Relaxed surfaces of Hf3InN (Cmcm)

Miller indices refer to the conventional cell with roughly a = 3.3 Å, b = 11.8 Å, c = 9.2 Å. A slab's termination, or an adsorbate's site, needn't be the most stable one. Unless it was free, the lattice is the bulk crystal's, which may come from another functional.

A (130) slab (18 Hf, 6 In and 6 N atoms), relaxed in r2SCAN:
30
Lattice="7.707 0 0 0 9.0576 0 0 0 21.2876" pbc="T T F"
In 2.297 6.793 7.332
Hf 7.64 4.851 7.837
Hf 7.64 8.735 7.837
In 1.244 2.264 7.982
Hf 5.21 6.793 8.081
N 5.618 0.026 8.214
N 5.618 4.502 8.214
Hf 3.547 0.428 8.531
Hf 3.547 4.101 8.531
Hf 6.015 2.264 8.704
In 0.164 6.793 9.864
Hf 3.063 6.793 10.269
N 3.404 0 10.644
N 3.404 4.529 10.644
Hf 5.634 4.993 10.577
Hf 5.634 8.594 10.577
Hf 1.175 0.464 10.711
Hf 1.175 4.065 10.711
Hf 3.745 2.264 11.019
In 6.645 2.264 11.424
Hf 0.793 6.793 12.583
Hf 3.262 4.956 12.757
Hf 3.262 8.63 12.757
N 1.191 4.555 13.073
N 1.191 9.031 13.073
Hf 1.598 2.264 13.206
In 5.565 6.793 13.306
Hf 6.876 0.322 13.45
Hf 6.876 4.207 13.45
In 4.512 2.264 13.956

A (130) slab with O added as an adsorbate (18 Hf, 6 In, 6 N and 1 O atoms), relaxed in r2SCAN with the first 16 atoms held:
31
Lattice="7.707 0 0 0 9.0576 0 0 0 21.2876" pbc="T T F"
In 2.297 6.793 6.082
Hf 7.64 4.851 6.587
Hf 7.64 8.735 6.587
In 1.244 2.264 6.732
Hf 5.21 6.793 6.831
N 5.618 0.026 6.964
N 5.618 4.502 6.964
Hf 3.547 0.428 7.281
Hf 3.547 4.101 7.281
Hf 6.015 2.264 7.454
In 0.164 6.793 8.614
Hf 3.063 6.793 9.019
Hf 5.634 4.993 9.327
Hf 5.634 8.594 9.327
N 3.404 0 9.394
N 3.404 4.529 9.394
Hf 1.185 0.471 9.481
Hf 1.184 4.057 9.48
Hf 3.729 2.264 9.677
In 6.614 2.264 10.185
Hf 0.793 6.792 11.354
Hf 3.316 4.973 11.508
Hf 3.316 8.613 11.508
N 1.239 4.569 11.8
N 1.239 9.016 11.801
Hf 1.675 2.263 11.977
In 5.638 6.792 12.154
Hf 6.996 0.455 12.372
Hf 6.996 4.072 12.373
In 4.487 2.265 12.589
O 0.012 2.263 13.199

A (130) slab with O added as an adsorbate (18 Hf, 6 In, 6 N and 1 O atoms), relaxed in r2SCAN with the first 16 atoms held:
31
Lattice="7.707 0 0 0 9.0576 0 0 0 21.2876" pbc="T T F"
In 2.297 6.793 6.082
Hf 7.64 4.851 6.587
Hf 7.64 8.735 6.587
In 1.244 2.264 6.732
Hf 5.21 6.793 6.831
N 5.618 0.026 6.964
N 5.618 4.502 6.964
Hf 3.547 0.428 7.281
Hf 3.547 4.101 7.281
Hf 6.015 2.264 7.454
In 0.164 6.793 8.614
Hf 3.063 6.793 9.019
Hf 5.634 4.993 9.327
Hf 5.634 8.594 9.327
N 3.404 0 9.394
N 3.404 4.529 9.394
Hf 1.198 0.463 9.462
Hf 1.198 4.065 9.462
Hf 3.769 2.265 9.776
In 6.663 2.264 10.135
Hf 0.845 6.791 11.409
Hf 3.254 5.04 11.574
Hf 3.254 8.546 11.574
N 1.155 0.086 11.767
N 1.154 4.444 11.766
In 5.693 6.793 11.928
Hf 1.616 2.265 11.95
Hf 6.847 0.359 12.175
Hf 6.846 4.169 12.175
O 2.535 6.792 12.527
In 4.503 2.264 12.709

A (130) slab (24 Hf, 8 In and 8 N atoms), relaxed in RPBE:
40
Lattice="7.8081 0 0 0 9.1932 0 0 0 23.9207" pbc="T T F"
In 2.325 6.895 7.372
Hf 7.753 4.965 7.909
Hf 7.753 8.825 7.909
In 1.242 2.298 7.978
Hf 5.261 6.895 8.018
N 5.677 0.012 8.11
N 5.677 4.584 8.11
Hf 3.547 0.401 8.535
Hf 3.547 4.196 8.535
Hf 6.023 2.298 8.555
In 0.234 6.895 10.069
Hf 5.727 4.915 10.411
Hf 3.247 6.895 10.422
Hf 5.727 8.875 10.411
N 3.52 0.022 10.743
N 3.52 4.575 10.743
Hf 1.338 0.414 10.921
Hf 1.338 4.183 10.921
Hf 3.906 2.298 10.991
In 6.881 2.298 11.321
In 5.757 6.895 12.599
Hf 0.925 6.895 12.93
Hf 3.493 5.011 12.999
Hf 3.493 8.779 12.999
N 1.31 4.619 13.178
N 1.31 9.171 13.178
Hf 6.912 0.319 13.51
Hf 1.583 2.298 13.498
Hf 6.912 4.278 13.51
In 4.597 2.298 13.852
Hf 1.283 4.997 15.385
Hf 6.616 6.895 15.365
Hf 1.283 8.793 15.385
N 6.962 4.609 15.811
N 6.962 9.181 15.811
Hf 7.378 2.298 15.902
In 3.588 6.895 15.943
Hf 4.886 0.368 16.012
Hf 4.886 4.228 16.012
In 2.505 2.298 16.549

A (130) slab with O added as an adsorbate (24 Hf, 8 In, 8 N and 1 O atoms), relaxed in RPBE with the first 20 atoms held:
41
Lattice="7.8081 0 0 0 9.1932 0 0 0 23.9207" pbc="T T F"
In 2.325 6.895 6.122
In 1.242 2.298 6.728
Hf 7.753 4.965 6.659
Hf 7.753 8.825 6.659
Hf 5.261 6.895 6.768
N 5.677 0.012 6.86
N 5.677 4.584 6.86
Hf 3.547 0.401 7.285
Hf 6.023 2.298 7.305
Hf 3.547 4.196 7.285
In 0.234 6.895 8.819
Hf 5.727 4.915 9.161
Hf 3.247 6.895 9.172
Hf 5.727 8.875 9.161
N 3.52 0.022 9.493
N 3.52 4.575 9.493
Hf 1.338 0.414 9.671
Hf 3.906 2.298 9.741
Hf 1.338 4.183 9.671
In 6.881 2.298 10.071
In 5.764 6.895 11.386
Hf 3.497 5.001 11.716
Hf 0.946 6.895 11.676
Hf 3.497 8.789 11.716
N 1.315 4.62 11.924
N 1.315 9.17 11.924
Hf 1.57 2.298 12.155
Hf 6.933 0.323 12.278
Hf 6.933 4.274 12.277
In 4.573 2.298 12.651
Hf 1.36 5.013 14.122
Hf 6.66 6.895 14.139
Hf 1.36 8.776 14.122
N 7.053 4.626 14.537
N 7.053 9.164 14.537
Hf 7.487 2.298 14.672
In 3.689 6.895 14.799
Hf 5.039 0.499 14.976
Hf 5.039 4.098 14.976
In 2.522 2.298 15.146
O 5.757 2.299 15.856

A (130) slab with O added as an adsorbate (24 Hf, 8 In, 8 N and 1 O atoms), relaxed in RPBE with the first 20 atoms held:
41
Lattice="7.8081 0 0 0 9.1932 0 0 0 23.9207" pbc="T T F"
In 2.325 6.895 6.122
In 1.242 2.298 6.728
Hf 7.753 4.965 6.659
Hf 7.753 8.825 6.659
Hf 5.261 6.895 6.768
N 5.677 0.012 6.86
N 5.677 4.584 6.86
Hf 3.547 0.401 7.285
Hf 6.023 2.298 7.305
Hf 3.547 4.196 7.285
In 0.234 6.895 8.819
Hf 5.727 4.915 9.161
Hf 3.247 6.895 9.172
Hf 5.727 8.875 9.161
N 3.52 0.022 9.493
N 3.52 4.575 9.493
Hf 1.338 0.414 9.671
Hf 3.906 2.298 9.741
Hf 1.338 4.183 9.671
In 6.881 2.298 10.071
In 5.757 6.895 11.391
Hf 0.948 6.895 11.645
Hf 3.488 5.001 11.747
Hf 3.488 8.788 11.747
N 1.325 4.615 11.971
N 1.325 9.175 11.971
Hf 6.949 0.318 12.269
Hf 1.602 2.298 12.27
Hf 6.949 4.279 12.269
In 4.619 2.298 12.558
Hf 1.289 5.083 14.22
Hf 6.667 6.895 14.224
Hf 1.289 8.706 14.221
N 6.911 0.084 14.528
N 6.911 4.513 14.528
In 3.739 6.895 14.465
Hf 4.846 0.413 14.74
Hf 7.394 2.298 14.674
Hf 4.846 4.184 14.74
O 0.634 6.894 15.215
In 2.481 2.298 15.327
